Relaxed structures: Fm-3m CaO(100) on Pna21 CdP2(100)

5 cells of CaO(100) on 2 of CdP2(100), with [031] along [01-1]; the film is strained by +0.8% and −3.5% in the plane and +0.9% along its normal. The learned potential PET-MAD placed the film on the substrate, for up to three pairs of terminations. DFT then relaxed up to 6 Å on each side of the interface, with the rest of the substrate held and the rest of the film rigid, and the same atoms of each slab alone.

The interface (40 Ca, 16 Cd, 40 O and 32 P atoms), relaxed in r2SCAN+rVV10:
128
Lattice="5.1701 5.4024 0 -5.1701 5.4024 0 0 0 50.4" pbc="T T F"
P -0.648 2.498 6.625
P -0.648 7.901 6.625
Cd -2.375 6.047 6.91
Cd 2.795 6.047 6.91
P -1.759 3.843 7.917
P 3.411 3.843 7.917
P 0.71 1.497 8.069
P 0.71 6.899 8.069
P 1.788 3.017 9.176
P 1.788 8.42 9.176
Cd 0.014 4.845 9.516
Cd 0.014 10.248 9.516
Cd -2.582 7.562 11.409
Cd 2.588 7.562 11.409
P -0.795 5.72 11.744
P 4.375 5.72 11.744
P -1.813 4.176 12.868
P 3.357 4.176 12.868
P 0.772 1.226 12.992
P 0.772 6.628 12.992
P -3.38 5.085 14.116
P 1.79 5.085 14.116
Cd 0.003 3.242 14.451
Cd 0.003 8.645 14.451
Cd -2.582 5.944 16.369
Cd 2.588 5.944 16.369
P -0.795 2.384 16.704
P -0.795 7.786 16.704
P -1.813 3.927 17.827
P 3.357 3.927 17.827
P 0.772 1.475 17.952
P 0.772 6.878 17.952
P 1.79 3.019 19.076
P 1.79 8.421 19.076
Cd 0.003 4.861 19.411
Cd 0.003 10.264 19.411
Cd -2.562 7.498 21.292
Cd 2.565 7.614 21.359
P 4.36 5.786 21.603
P -0.801 5.633 21.698
P 3.242 4.245 22.652
P 0.777 1.266 22.89
P -1.821 4.156 22.925
P 0.775 6.558 22.926
Cd 0.134 8.805 23.807
P -3.34 5.247 24.146
P 1.972 5.23 24.148
Cd 0.143 3.253 24.422
O 0.018 2.945 26.653
Ca -1.045 5.17 26.921
Ca -4.082 6.123 26.91
Ca 3.079 7.211 26.881
Ca 2.144 4.044 26.956
O -3.045 3.966 27.087
O 4.191 5.088 27.052
O 1.026 6.185 27.087
O -2.045 7.292 27.064
Ca 0.037 8.334 27.063
Ca 0.024 2.935 29.348
O 2.078 4.007 29.346
O -0.995 5.077 29.341
O -4.115 6.202 29.339
O 3.156 7.257 29.335
Ca -3.06 4.01 29.365
Ca 4.169 5.108 29.364
Ca 1.067 6.171 29.371
Ca -2.046 7.256 29.369
O 0.028 8.34 29.391
O 0.031 2.935 31.764
O -3.071 4.016 31.764
Ca 2.099 4.016 31.764
Ca -1.003 5.096 31.764
O 4.167 5.096 31.764
Ca -4.105 6.176 31.764
O 1.065 6.176 31.764
O -2.037 7.257 31.764
Ca 3.133 7.257 31.764
Ca 0.031 8.338 31.764
Ca 0.031 2.935 34.182
Ca -3.071 4.016 34.182
O 2.099 4.016 34.182
O -1.003 5.096 34.182
Ca 4.167 5.096 34.182
O -4.105 6.176 34.182
Ca 1.065 6.176 34.182
Ca -2.037 7.257 34.182
O 3.133 7.257 34.182
O 0.031 8.338 34.182
O 0.031 2.935 36.6
O -3.071 4.016 36.6
Ca 2.099 4.016 36.6
Ca -1.003 5.096 36.6
O 4.167 5.096 36.6
Ca -4.105 6.176 36.6
O 1.065 6.176 36.6
O -2.037 7.257 36.6
Ca 3.133 7.257 36.6
Ca 0.031 8.338 36.6
Ca 0.031 2.935 39.018
Ca -3.071 4.016 39.018
O 2.099 4.016 39.018
O -1.003 5.096 39.018
Ca 4.167 5.096 39.018
O -4.105 6.176 39.018
Ca 1.065 6.176 39.018
Ca -2.037 7.257 39.018
O 3.133 7.257 39.018
O 0.031 8.338 39.018
O 0.03 2.936 41.411
O -3.072 4.016 41.411
Ca 2.098 4.016 41.424
Ca -1.004 5.096 41.424
O 4.166 5.097 41.411
Ca -4.106 6.177 41.424
O 1.064 6.177 41.411
O -2.038 7.258 41.411
Ca 3.132 7.257 41.424
Ca 0.03 8.338 41.424
Ca 0.03 2.934 43.811
Ca -3.072 4.015 43.811
O 2.098 4.014 43.773
O -1.004 5.094 43.773
Ca 4.166 5.095 43.811
O -4.106 6.175 43.773
Ca 1.064 6.176 43.811
Ca -2.038 7.256 43.811
O 3.132 7.255 43.773
O 0.03 8.336 43.773

The strained slab of Fm-3m CaO(100) alone (40 Ca and 40 O atoms), relaxed in r2SCAN+rVV10:
80
Lattice="5.1701 5.4024 0 -5.1701 5.4024 0 0 0 30.24" pbc="T T F"
O 0.038 2.935 6.735
O -3.064 4.016 6.735
Ca 2.106 4.016 6.712
Ca -0.996 5.096 6.712
O 4.174 5.096 6.735
Ca -4.098 6.177 6.712
O 1.072 6.176 6.735
O -2.03 7.257 6.735
Ca 3.14 7.257 6.712
Ca 0.038 8.338 6.712
Ca 0.038 2.935 9.091
Ca -3.064 4.016 9.091
O 2.106 4.016 9.081
O -0.996 5.096 9.081
Ca 4.174 5.096 9.091
O -4.098 6.177 9.081
Ca 1.072 6.177 9.091
Ca -2.03 7.257 9.091
O 3.14 7.257 9.081
O 0.038 8.338 9.081
O 0.038 2.936 11.493
O -3.064 4.016 11.493
Ca 2.106 4.016 11.493
Ca -0.996 5.096 11.493
O 4.174 5.096 11.493
Ca -4.098 6.177 11.493
O 1.072 6.177 11.493
O -2.03 7.257 11.493
Ca 3.14 7.257 11.493
Ca 0.038 8.338 11.493
Ca 0.038 2.936 13.911
Ca -3.064 4.016 13.911
O 2.106 4.016 13.911
O -0.996 5.096 13.911
Ca 4.174 5.096 13.911
O -4.098 6.177 13.911
Ca 1.072 6.177 13.911
Ca -2.03 7.257 13.911
O 3.14 7.257 13.911
O 0.038 8.338 13.911
O 0.038 2.936 16.329
O -3.064 4.016 16.329
Ca 2.106 4.016 16.329
Ca -0.996 5.096 16.329
O 4.174 5.096 16.329
Ca -4.098 6.177 16.329
O 1.072 6.177 16.329
O -2.03 7.257 16.329
Ca 3.14 7.257 16.329
Ca 0.038 8.338 16.329
Ca 0.038 2.936 18.747
Ca -3.064 4.016 18.747
O 2.106 4.016 18.747
O -0.996 5.096 18.747
Ca 4.174 5.096 18.747
O -4.098 6.177 18.747
Ca 1.072 6.177 18.747
Ca -2.03 7.257 18.747
O 3.14 7.257 18.747
O 0.038 8.338 18.747
O 0.037 2.936 21.14
O -3.065 4.016 21.14
O 4.173 5.097 21.14
O 1.071 6.178 21.14
O -2.031 7.258 21.14
Ca 2.106 4.016 21.153
Ca -0.996 5.097 21.153
Ca -4.098 6.177 21.153
Ca 3.14 7.257 21.153
Ca 0.038 8.338 21.153
Ca 0.038 2.935 23.54
Ca -3.064 4.015 23.54
O 2.106 4.014 23.502
O -0.997 5.095 23.502
Ca 4.174 5.096 23.54
O -4.099 6.175 23.502
Ca 1.072 6.176 23.54
Ca -2.03 7.257 23.54
O 3.14 7.256 23.502
O 0.037 8.336 23.502
